Relaxed structures: Pnnm RuP2(010) on P2/c Lu2WO6(100)

4 cells of RuP2(010) on 1 of Lu2WO6(100), with [100] along [010]; the film is strained by +2.0% and −3.9% in the plane and −0.1% along its normal. The learned potential PET-MAD placed the film on the substrate, for up to three pairs of terminations. DFT then relaxed up to 6 Å on each side of the interface, with the rest of the substrate held and the rest of the film rigid, and the same atoms of each slab alone.

The interface (24 Lu, 72 O, 64 P, 32 Ru and 12 W atoms), relaxed in r2SCAN+rVV10:
204
Lattice="5.2086 0 0 0 11.1055 0 0 0 60.48" pbc="T T F"
O 4.827 1.663 7.622
O 0.632 6.899 7.589
Lu 1.063 3.224 8.205
O 3.104 10.812 8.415
O 2.074 5.017 8.639
W 4.008 1.035 9.123
O 2.671 2.423 9.184
W 1.251 6.793 9.179
O 2.709 7.952 9.269
O 5.172 2.927 9.892
O 0.294 8.325 9.92
Lu 1.792 9.831 9.948
O 0.232 0.312 10.026
Lu 3.547 4.454 10.132
O 5.096 5.864 10.168
O 2.907 0.546 10.904
O 2.461 6.074 11.04
Lu 4.005 7.578 11.319
Lu 1.265 1.981 11.455
O 2.453 9.113 11.847
O 2.772 3.5 11.868
O 0.137 3.743 12.5
O 5.092 9.329 12.475
O 5.039 1.336 12.919
Lu 1.642 5.328 12.859
O 0.17 6.928 12.932
Lu 3.568 10.828 12.869
W 3.932 3.013 13.445
W 1.277 8.565 13.445
O 2.504 1.693 13.518
O 2.705 7.246 13.518
O 3.386 4.669 14.093
O 1.823 10.222 14.093
O 0.727 5.125 14.929
O 4.481 10.677 14.929
Lu 0.957 1.065 15.036
Lu 4.252 6.618 15.036
O 4.481 2.559 15.143
O 0.727 8.112 15.143
O 1.823 3.015 15.979
O 3.386 8.568 15.979
O 2.504 0.438 16.554
W 1.277 4.671 16.627
O 2.705 5.991 16.554
W 3.932 10.224 16.627
O 5.023 0.779 17.122
O 0.185 6.331 17.122
Lu 3.568 2.396 17.18
Lu 1.641 7.948 17.18
O 5.043 3.934 17.569
O 0.165 9.486 17.569
O 2.411 4.149 18.207
O 2.797 9.702 18.207
Lu 1.242 0.105 18.637
Lu 3.966 5.658 18.637
O 2.797 1.613 19.068
O 2.411 7.166 19.068
O 0.165 1.829 19.706
O 5.043 7.382 19.706
Lu 1.641 3.367 20.094
Lu 3.568 8.92 20.094
O 0.185 4.984 20.153
O 5.023 10.537 20.153
W 3.932 1.091 20.647
W 1.277 6.644 20.647
O 2.705 5.325 20.721
O 2.504 10.878 20.721
O 3.386 2.748 21.295
O 1.823 8.301 21.295
O 0.727 3.204 22.131
O 4.481 8.757 22.131
Lu 4.252 4.697 22.239
Lu 0.957 10.25 22.239
O 4.481 0.638 22.346
O 0.727 6.191 22.346
O 1.823 1.094 23.182
O 3.386 6.647 23.182
W 1.282 2.748 23.817
O 2.709 4.066 23.78
W 3.935 8.301 23.824
O 2.512 9.622 23.774
O 0.182 4.427 24.323
O 5.049 9.97 24.298
Lu 3.587 0.46 24.392
Lu 1.637 6.041 24.367
O 0.172 7.576 24.743
O 5.059 2.03 24.775
O 2.447 2.176 25.388
O 2.793 7.772 25.451
Lu 3.971 3.743 25.833
Lu 1.224 9.307 25.829
O 2.36 5.269 26.258
O 2.859 10.735 26.311
O 0.174 11.046 26.867
O 5.019 5.496 26.99
Lu 1.671 1.381 27.207
O 4.98 8.609 27.237
Lu 3.549 7.03 27.325
O 0.177 2.995 27.407
O 2.672 3.302 27.746
W 1.311 4.709 27.821
W 4.002 10.187 27.888
O 2.688 8.941 28.152
O 3.261 0.73 28.619
O 2.278 5.9 28.766
Lu 3.99 2.678 29.216
O 0.096 4.501 29.506
O 5.119 10.119 29.483
P 0.766 1.748 30.704
P 0.584 7.328 30.733
P 0.623 10.103 30.905
P 0.697 4.511 31.01
Ru 2.376 0.355 31.588
Ru 2.409 3.161 31.611
Ru 2.349 5.956 31.6
Ru 2.332 8.701 31.595
P 4.23 1.757 32.211
P 4.127 4.543 32.298
P 4.174 7.335 32.267
P 4.122 10.091 32.297
P 1.601 0.389 33.714
P 1.595 5.949 33.72
P 1.588 8.699 33.716
P 1.61 3.15 33.769
Ru 5.045 10.095 34.443
Ru 5.057 1.77 34.463
Ru 5.043 4.552 34.466
Ru 5.028 7.329 34.472
P 3.292 0.388 35.198
P 3.296 3.153 35.234
P 3.285 5.935 35.206
P 3.285 8.714 35.204
P 0.668 1.775 36.658
P 0.668 4.551 36.658
P 0.668 7.328 36.658
P 0.668 10.104 36.658
Ru 2.431 0.382 37.403
Ru 2.431 3.158 37.403
Ru 2.431 5.935 37.403
Ru 2.431 8.711 37.403
P 4.196 1.772 38.149
P 4.196 4.548 38.149
P 4.196 7.325 38.149
P 4.196 10.101 38.149
P 1.593 0.388 39.599
P 1.593 3.164 39.599
P 1.593 5.941 39.599
P 1.593 8.717 39.599
Ru 5.038 1.772 40.346
Ru 5.038 4.549 40.346
Ru 5.038 7.325 40.346
Ru 5.038 10.101 40.346
P 3.273 0.386 41.089
P 3.273 3.163 41.089
P 3.273 5.939 41.089
P 3.273 8.715 41.089
P 0.668 1.775 42.544
P 0.668 4.551 42.544
P 0.668 7.328 42.544
P 0.668 10.104 42.544
Ru 2.431 0.382 43.289
Ru 2.431 3.158 43.289
Ru 2.431 5.935 43.289
Ru 2.431 8.711 43.289
P 4.196 1.772 44.035
P 4.196 4.548 44.035
P 4.196 7.325 44.035
P 4.196 10.101 44.035
P 1.593 0.388 45.485
P 1.593 3.164 45.485
P 1.593 5.941 45.485
P 1.593 8.717 45.485
Ru 5.038 1.772 46.232
Ru 5.038 4.549 46.232
Ru 5.038 7.325 46.232
Ru 5.038 10.101 46.232
P 3.273 0.386 46.975
P 3.273 3.163 46.975
P 3.273 5.939 46.975
P 3.273 8.715 46.975
P 0.68 1.777 48.429
P 0.68 4.553 48.429
P 0.68 7.329 48.429
P 0.68 10.106 48.429
Ru 2.427 0.387 49.155
Ru 2.427 3.163 49.155
Ru 2.427 5.94 49.155
Ru 2.427 8.716 49.155
P 4.189 1.775 49.905
P 4.189 4.551 49.905
P 4.189 7.328 49.905
P 4.189 10.104 49.905
P 1.563 0.391 51.367
P 1.563 3.168 51.367
P 1.563 5.944 51.367
P 1.563 8.721 51.367
Ru 4.983 1.775 51.997
Ru 4.983 4.551 51.997
Ru 4.983 7.328 51.997
Ru 4.983 10.104 51.997
P 3.235 0.398 52.84
P 3.235 3.174 52.84
P 3.235 5.95 52.84
P 3.235 8.727 52.84

The strained slab of Pnnm RuP2(010) alone (64 P and 32 Ru atoms), relaxed in r2SCAN+rVV10:
96
Lattice="5.2086 0 0 0 11.1055 0 0 0 35.84" pbc="T T F"
P 0.636 7.325 6.85
P 0.636 1.772 6.85
P 0.636 4.549 6.85
P 0.636 10.101 6.85
Ru 2.353 0.384 7.752
Ru 2.353 3.16 7.752
Ru 2.353 5.937 7.752
Ru 2.353 8.713 7.752
P 4.184 1.772 8.349
P 4.184 4.549 8.349
P 4.185 7.325 8.35
P 4.184 10.101 8.349
P 1.578 0.384 9.82
P 1.578 3.16 9.82
P 1.578 5.937 9.82
P 1.579 8.713 9.82
Ru 5.029 1.772 10.569
Ru 5.029 4.549 10.569
Ru 5.029 7.325 10.569
Ru 5.029 10.101 10.569
P 3.277 0.384 11.306
P 3.277 3.16 11.306
P 3.277 5.936 11.306
P 3.277 8.713 11.306
P 0.653 1.775 12.762
P 0.653 4.551 12.762
P 0.653 7.328 12.762
P 0.653 10.104 12.762
Ru 2.416 0.382 13.507
Ru 2.416 3.158 13.507
Ru 2.416 5.935 13.507
Ru 2.416 8.711 13.507
P 4.181 1.772 14.253
P 4.181 4.548 14.253
P 4.181 7.325 14.253
P 4.181 10.101 14.253
P 1.578 0.388 15.704
P 1.578 3.164 15.704
P 1.578 5.941 15.704
P 1.578 8.717 15.704
Ru 5.023 1.772 16.451
Ru 5.023 4.549 16.451
Ru 5.023 7.325 16.451
Ru 5.023 10.101 16.451
P 3.258 0.386 17.194
P 3.258 3.163 17.194
P 3.258 5.939 17.194
P 3.258 8.715 17.194
P 0.653 1.775 18.648
P 0.653 4.551 18.648
P 0.653 7.328 18.648
P 0.653 10.104 18.648
Ru 2.416 0.382 19.393
Ru 2.416 3.158 19.393
Ru 2.416 5.935 19.393
Ru 2.416 8.711 19.393
P 4.181 1.772 20.139
P 4.181 4.548 20.139
P 4.181 7.325 20.139
P 4.181 10.101 20.139
P 1.578 0.388 21.59
P 1.578 3.164 21.59
P 1.578 5.941 21.59
P 1.578 8.717 21.59
Ru 5.023 1.772 22.337
Ru 5.023 4.549 22.337
Ru 5.023 7.325 22.337
Ru 5.023 10.101 22.337
P 3.258 0.386 23.079
P 3.258 3.163 23.079
P 3.258 5.939 23.079
P 3.258 8.715 23.079
P 0.665 1.777 24.534
P 0.665 4.553 24.534
P 0.665 7.329 24.534
P 0.665 10.106 24.534
Ru 2.412 0.387 25.259
Ru 2.412 3.163 25.259
Ru 2.412 5.94 25.259
Ru 2.412 8.716 25.259
P 4.174 1.775 26.009
P 4.174 4.551 26.009
P 4.174 7.328 26.009
P 4.174 10.104 26.009
P 1.548 0.391 27.471
P 1.548 3.168 27.471
P 1.548 5.944 27.471
P 1.548 8.721 27.471
Ru 4.968 1.775 28.102
Ru 4.968 4.551 28.102
Ru 4.968 7.328 28.102
Ru 4.968 10.104 28.102
P 3.22 0.398 28.944
P 3.22 3.174 28.944
P 3.22 5.95 28.944
P 3.22 8.727 28.944

The interface (24 Lu, 72 O, 64 P, 32 Ru and 12 W atoms), relaxed in r2SCAN+rVV10:
204
Lattice="5.2086 0 0 0 11.1055 0 0 0 60.48" pbc="T T F"
O 4.794 1.45 7.649
O 4.37 4.449 7.894
Lu 0.748 3.287 8.012
O 1.747 5.357 8.476
O 2.905 10.811 8.47
W 3.883 1.038 9.132
O 2.578 2.432 9.205
O 2.698 7.945 9.422
W 1.388 6.66 9.65
O 0.241 8.171 9.708
Lu 3.655 4.357 9.802
O 5.128 2.796 9.912
Lu 1.645 9.888 9.984
O 0.024 0.209 10.119
O 5.152 5.829 10.538
O 2.737 0.485 10.967
O 2.481 6.039 11.035
Lu 1.265 2.019 11.42
Lu 4.029 7.631 11.374
O 2.414 9.063 11.847
O 2.819 3.528 11.854
O 5.097 9.324 12.417
O 0.186 3.718 12.566
Lu 3.556 10.86 12.844
O 5.027 1.335 12.916
Lu 1.634 5.259 12.919
O 0.186 6.939 12.958
W 3.932 3.013 13.447
W 1.277 8.565 13.447
O 2.504 1.693 13.52
O 2.705 7.246 13.52
O 3.386 4.669 14.095
O 1.823 10.222 14.095
O 0.727 5.125 14.93
O 4.481 10.677 14.93
Lu 0.957 1.065 15.038
Lu 4.252 6.618 15.038
O 4.481 2.559 15.145
O 0.727 8.112 15.145
O 1.823 3.015 15.981
O 3.386 8.568 15.981
O 2.504 0.438 16.556
W 1.277 4.671 16.629
O 2.705 5.991 16.556
W 3.932 10.224 16.629
O 5.023 0.779 17.124
O 0.185 6.331 17.124
Lu 3.568 2.396 17.182
Lu 1.641 7.948 17.182
O 5.043 3.934 17.57
O 0.165 9.486 17.57
O 2.411 4.149 18.209
O 2.797 9.702 18.209
Lu 1.242 0.105 18.639
Lu 3.966 5.658 18.639
O 2.797 1.613 19.07
O 2.411 7.166 19.07
O 0.165 1.829 19.708
O 5.043 7.382 19.708
Lu 1.641 3.367 20.096
Lu 3.568 8.92 20.096
O 0.185 4.984 20.155
O 5.023 10.537 20.155
W 3.932 1.091 20.649
W 1.277 6.644 20.649
O 2.705 5.325 20.722
O 2.504 10.878 20.722
O 3.386 2.748 21.297
O 1.823 8.301 21.297
O 0.727 3.204 22.133
O 4.481 8.757 22.133
Lu 4.252 4.697 22.24
Lu 0.957 10.25 22.24
O 4.481 0.638 22.348
O 0.727 6.191 22.348
O 1.823 1.094 23.184
O 3.386 6.647 23.184
W 1.265 2.735 23.828
O 2.697 4.072 23.768
W 3.93 8.311 23.833
O 2.504 9.618 23.766
O 0.175 4.438 24.316
Lu 1.624 6.058 24.341
O 5.029 9.958 24.338
Lu 3.543 0.445 24.415
O 4.993 2.031 24.705
O 0.139 7.566 24.802
O 2.38 2.194 25.405
O 2.771 7.773 25.416
Lu 3.927 3.745 25.748
Lu 1.212 9.287 25.923
O 2.36 5.28 26.226
O 2.793 10.786 26.319
O 5.018 5.498 27.003
O 0.141 10.983 26.987
O 0.18 3.007 27.226
Lu 1.631 1.324 27.324
Lu 3.526 7.021 27.281
O 4.975 8.563 27.386
O 2.627 3.32 27.768
W 1.32 4.737 27.783
O 2.547 8.89 27.943
W 3.937 10.097 27.937
O 3.301 0.687 28.621
O 2.237 5.982 28.692
Lu 4.168 2.617 28.944
O 0.711 1.467 29.534
O 0.432 4.291 29.485
P 5.092 9.72 30.399
P 0.029 7.367 30.615
P 0.159 1.417 31.034
P 0.033 4.424 31.049
Ru 3.563 0.184 31.611
Ru 3.609 2.95 31.637
Ru 3.53 5.779 31.605
Ru 3.445 8.505 31.62
P 1.661 7.197 32.206
P 1.692 9.901 32.161
P 1.843 4.368 32.289
P 1.864 1.544 32.357
P 4.321 0.163 33.713
P 4.314 5.77 33.708
P 4.283 8.517 33.691
P 4.35 2.959 33.785
Ru 0.852 7.139 34.448
Ru 0.838 9.899 34.417
Ru 0.898 1.573 34.486
Ru 0.882 4.359 34.459
P 2.626 0.154 35.195
P 2.632 2.973 35.226
P 2.623 5.758 35.192
P 2.613 8.525 35.192
P 0.035 1.578 36.651
P 0.035 4.355 36.651
P 0.035 7.131 36.651
P 0.035 9.907 36.651
Ru 3.48 0.185 37.396
Ru 3.48 2.962 37.396
Ru 3.48 5.738 37.396
Ru 3.48 8.514 37.396
P 1.715 1.575 38.142
P 1.715 4.351 38.142
P 1.715 7.128 38.142
P 1.715 9.904 38.142
P 4.318 0.191 39.593
P 4.318 2.967 39.593
P 4.318 5.744 39.593
P 4.318 8.52 39.593
Ru 0.873 1.576 40.339
Ru 0.873 4.352 40.339
Ru 0.873 7.128 40.339
Ru 0.873 9.905 40.339
P 2.639 0.189 41.082
P 2.639 2.966 41.082
P 2.639 5.742 41.082
P 2.639 8.518 41.082
P 0.035 1.578 42.537
P 0.035 4.355 42.537
P 0.035 7.131 42.537
P 0.035 9.907 42.537
Ru 3.48 0.185 43.282
Ru 3.48 2.962 43.282
Ru 3.48 5.738 43.282
Ru 3.48 8.514 43.282
P 1.715 1.575 44.028
P 1.715 4.351 44.028
P 1.715 7.128 44.028
P 1.715 9.904 44.028
P 4.318 0.191 45.478
P 4.318 2.967 45.478
P 4.318 5.744 45.478
P 4.318 8.52 45.478
Ru 0.873 1.576 46.225
Ru 0.873 4.352 46.225
Ru 0.873 7.128 46.225
Ru 0.873 9.905 46.225
P 2.639 0.189 46.968
P 2.639 2.966 46.968
P 2.639 5.742 46.968
P 2.639 8.518 46.968
P 0.022 1.58 48.423
P 0.022 4.356 48.423
P 0.022 7.133 48.423
P 0.022 9.909 48.423
Ru 3.484 0.19 49.148
Ru 3.484 2.966 49.148
Ru 3.484 5.743 49.148
Ru 3.484 8.519 49.148
P 1.722 1.578 49.898
P 1.722 4.354 49.898
P 1.722 7.131 49.898
P 1.722 9.907 49.898
P 4.348 0.195 51.36
P 4.348 2.971 51.36
P 4.348 5.747 51.36
P 4.348 8.524 51.36
Ru 0.928 1.578 51.99
Ru 0.928 4.354 51.99
Ru 0.928 7.131 51.99
Ru 0.928 9.907 51.99
P 2.677 0.201 52.833
P 2.677 2.977 52.833
P 2.677 5.753 52.833
P 2.677 8.53 52.833
